Relaxed structures: V(110) on Mg2SiO4(100) (olivine structure)

The metal film is strained to fit the substrate, and the learned potential PET-MAD placed it. DFT then relaxed the substrate's upper half and the film's two nearest planes, with the rest of the film rigid.

The interface (24 Mg, 48 O, 12 Si and 56 V atoms), relaxed in r2SCAN+rVV10:
140
Lattice="-5.9557 4.7432 0 -5.9557 -9.4864 0 0 0 28.6411" pbc="T T F"
Mg -7.447 -6.914 5.5
Mg -7.447 -2.17 5.5
Mg -1.492 -2.17 5.5
O -9.093 -6.077 5.678
O -5.801 -6.078 5.678
O -9.093 -1.334 5.678
O -5.801 -1.334 5.678
O -3.137 -1.334 5.678
O -5.801 3.409 5.678
Si -4.469 -6.73 6.356
Si -4.469 -1.987 6.356
Si -4.469 2.757 6.356
O -10.424 -3.578 6.511
O -4.469 -3.578 6.511
O -4.469 1.166 6.511
O -7.447 -8.232 6.859
O -7.447 -3.489 6.859
O -7.447 1.255 6.859
Mg -11.864 -4.72 7.341
Mg -8.986 -4.72 7.342
Mg -5.908 -4.72 7.341
Mg -3.03 -4.72 7.342
Mg -5.908 0.024 7.341
Mg -3.03 0.024 7.342
O -4.469 -6.024 7.875
O -4.469 -1.28 7.875
O -4.469 3.463 7.875
O -7.446 -5.875 8.245
O -7.446 -1.131 8.245
O -1.491 -1.131 8.245
Si -7.446 -7.482 8.363
Si -7.446 -2.739 8.363
Si -7.446 2.004 8.363
O -6.149 -8.187 9.05
O -6.149 -3.444 9.05
O -6.149 1.299 9.05
O -8.743 -3.445 9.05
O -2.788 -3.445 9.05
O -2.788 1.299 9.05
Mg -10.423 -2.413 9.618
Mg -4.467 -2.413 9.618
Mg -4.467 2.331 9.618
Mg -7.446 -4.782 10.195
Mg -7.445 -0.049 10.189
Mg -1.482 -0.038 10.182
O -9.119 -5.808 10.724
O -5.764 -1.085 10.733
O -3.147 -1.087 10.73
O -5.768 3.673 10.721
O -5.775 -5.811 10.778
O -9.123 -1.073 10.777
Si -10.424 -5.102 11.404
Si -4.454 -0.389 11.41
Si -4.469 -5.112 11.458
O -4.45 1.22 11.521
O -10.435 -3.494 11.551
O -4.463 -3.502 11.574
O -7.476 -3.688 12.024
O -7.415 1.045 12.006
O -1.478 1.062 12.004
Mg -8.906 -7.124 12.434
Mg -6.005 -2.382 12.445
Mg -2.905 -2.377 12.445
Mg -5.964 2.362 12.434
Mg -5.99 -7.089 12.51
Mg -8.925 -2.351 12.518
O -10.423 -5.892 12.863
O -4.447 -1.165 12.88
O -4.475 -5.814 12.966
O -7.497 -5.999 13.324
O -7.409 -1.251 13.314
O -1.461 -1.248 13.296
Si -7.535 -4.416 13.519
Si -7.351 0.331 13.512
Si -1.482 0.335 13.498
O -6.109 -8.49 14.228
O -8.898 -3.757 14.198
O -5.984 0.987 14.177
O -2.815 0.985 14.22
O -6.245 -3.765 14.311
O -2.675 -3.742 14.301
Mg -10.487 -4.954 14.469
Mg -4.446 -4.696 14.536
Mg -4.411 -0.185 14.469
V -6.133 -8.318 16.329
V -2.765 1.221 16.332
V -9.172 -3.583 16.389
V -6.754 -3.596 16.372
V -8.047 1.269 16.389
V -5.637 1.3 16.397
V -7.835 -6.063 16.709
V -1.048 -1.056 16.743
V -8.654 -1.258 16.796
V -6.159 -1.105 16.836
V -5.242 -6.114 16.886
V -3.619 -1.047 16.939
V -4.437 3.522 16.924
V -4.443 -3.536 17.037
V -6.996 -7.163 18.766
V -11.224 -4.756 18.803
V -8.635 -4.815 18.775
V -6.119 -4.835 18.811
V -10.326 -2.45 18.8
V -7.817 -2.425 18.791
V -2.752 -2.319 18.842
V -7.024 0.029 18.788
V -1.875 0.045 18.776
V -4.504 0.074 18.8
V -6.2 2.426 18.786
V -3.596 2.368 18.818
V -3.563 -4.81 18.859
V -5.316 -2.336 18.884
V -6.138 -8.314 20.936
V -10.392 -5.943 20.936
V -7.839 -5.943 20.936
V -5.287 -5.943 20.936
V -9.541 -3.571 20.936
V -6.989 -3.571 20.936
V -4.436 -3.571 20.936
V -8.69 -1.199 20.936
V -6.138 -1.199 20.936
V -3.585 -1.199 20.936
V -1.033 -1.199 20.936
V -7.839 1.172 20.936
V -5.287 1.172 20.936
V -2.735 1.172 20.936
V -6.989 -7.128 23.04
V -11.243 -4.757 23.04
V -8.69 -4.757 23.04
V -6.138 -4.757 23.04
V -3.585 -4.757 23.04
V -10.392 -2.385 23.04
V -7.839 -2.385 23.04
V -5.287 -2.385 23.04
V -2.735 -2.385 23.04
V -6.989 -0.014 23.04
V -4.436 -0.014 23.04
V -1.884 -0.014 23.04
V -6.138 2.358 23.04
V -3.585 2.358 23.04

The substrate's slab alone (24 Mg, 48 O and 12 Si atoms), relaxed in r2SCAN+rVV10:
84
Lattice="-5.9557 4.7432 0 -5.9557 -9.4864 0 0 0 28.6411" pbc="T T F"
Mg -7.447 -6.914 5.5
Mg -7.447 -2.17 5.5
Mg -1.492 -2.17 5.5
O -9.093 -6.077 5.678
O -5.801 -6.078 5.678
O -9.093 -1.334 5.678
O -5.801 -1.334 5.678
O -3.137 -1.334 5.678
O -5.801 3.409 5.678
Si -4.469 -6.73 6.356
Si -4.469 -1.987 6.356
Si -4.469 2.757 6.356
O -10.424 -3.578 6.511
O -4.469 -3.578 6.511
O -4.469 1.166 6.511
O -7.447 -8.232 6.859
O -7.447 -3.489 6.859
O -7.447 1.255 6.859
Mg -11.864 -4.72 7.341
Mg -8.986 -4.72 7.342
Mg -5.908 -4.72 7.341
Mg -3.03 -4.72 7.342
Mg -5.908 0.024 7.341
Mg -3.03 0.024 7.342
O -4.469 -6.024 7.875
O -4.469 -1.28 7.875
O -4.469 3.463 7.875
O -7.446 -5.875 8.245
O -7.446 -1.131 8.245
O -1.491 -1.131 8.245
Si -7.446 -7.482 8.363
Si -7.446 -2.739 8.363
Si -7.446 2.004 8.363
O -6.149 -8.187 9.05
O -6.149 -3.444 9.05
O -6.149 1.299 9.05
O -8.743 -3.445 9.05
O -2.788 -3.445 9.05
O -2.788 1.299 9.05
Mg -10.423 -2.413 9.618
Mg -4.467 -2.413 9.618
Mg -4.467 2.331 9.618
Mg -7.446 -4.773 10.202
Mg -7.446 -0.03 10.202
Mg -1.49 -0.03 10.202
O -9.126 -5.814 10.746
O -5.767 -5.814 10.746
O -9.126 -1.071 10.746
O -5.767 -1.071 10.746
O -3.171 -1.071 10.746
O -5.767 3.673 10.746
Si -10.425 -5.108 11.431
Si -4.469 -5.108 11.431
Si -4.469 -0.365 11.431
O -10.424 -3.5 11.55
O -4.469 -3.5 11.55
O -4.469 1.243 11.55
O -7.447 -3.645 11.928
O -7.447 1.098 11.928
O -1.491 1.098 11.928
Mg -8.887 -7.086 12.455
Mg -6.007 -7.086 12.455
Mg -8.887 -2.343 12.455
Mg -6.007 -2.343 12.455
Mg -2.931 -2.343 12.455
Mg -6.007 2.4 12.455
O -10.425 -5.856 12.938
O -4.469 -5.856 12.938
O -4.469 -1.113 12.938
O -7.447 -5.943 13.286
O -7.447 -1.2 13.286
O -1.491 -1.2 13.286
Si -7.447 -4.353 13.447
Si -7.447 0.391 13.447
Si -1.491 0.391 13.447
O -6.115 -8.444 14.124
O -8.779 -3.7 14.124
O -6.115 -3.7 14.124
O -2.823 -3.7 14.124
O -6.115 1.043 14.124
O -2.823 1.043 14.124
Mg -10.425 -4.537 14.296
Mg -4.469 -4.537 14.296
Mg -4.469 0.206 14.296

The strained film alone (56 V atoms), relaxed in r2SCAN+rVV10:
56
Lattice="-5.9557 4.7432 0 -5.9557 -9.4864 0 0 0 28.6411" pbc="T T F"
V -6.155 -9.297 16.63
V -7.857 -6.925 16.63
V -5.304 -6.925 16.63
V -9.558 -4.553 16.63
V -7.006 -4.553 16.63
V -4.453 -4.553 16.63
V -8.707 -2.182 16.63
V -6.155 -2.182 16.63
V -3.603 -2.182 16.63
V -7.856 0.19 16.63
V -5.304 0.19 16.63
V -2.752 0.19 16.63
V -7.006 2.561 16.63
V -4.453 2.561 16.63
V -7.007 -8.11 18.679
V -8.709 -5.739 18.679
V -6.157 -5.739 18.679
V -3.604 -5.739 18.679
V -10.41 -3.367 18.679
V -7.858 -3.367 18.679
V -5.306 -3.367 18.679
V -2.753 -3.367 18.679
V -7.007 -0.996 18.679
V -4.455 -0.996 18.679
V -1.902 -0.996 18.679
V -6.156 1.376 18.679
V -3.604 1.376 18.679
V -5.306 3.748 18.679
V -6.157 -9.295 20.792
V -7.859 -6.924 20.792
V -5.306 -6.924 20.792
V -9.561 -4.552 20.792
V -7.008 -4.552 20.792
V -4.456 -4.552 20.792
V -8.71 -2.181 20.792
V -6.157 -2.181 20.792
V -3.605 -2.181 20.792
V -7.859 0.191 20.792
V -5.306 0.191 20.792
V -2.754 0.191 20.792
V -7.008 2.562 20.792
V -4.456 2.562 20.792
V -7.008 -8.11 22.896
V -8.71 -5.738 22.896
V -6.157 -5.738 22.896
V -3.605 -5.738 22.896
V -10.411 -3.367 22.896
V -7.859 -3.367 22.896
V -5.307 -3.367 22.896
V -2.754 -3.367 22.896
V -7.008 -0.995 22.896
V -4.456 -0.995 22.896
V -1.903 -0.995 22.896
V -6.157 1.377 22.896
V -3.605 1.377 22.896
V -5.307 3.748 22.896
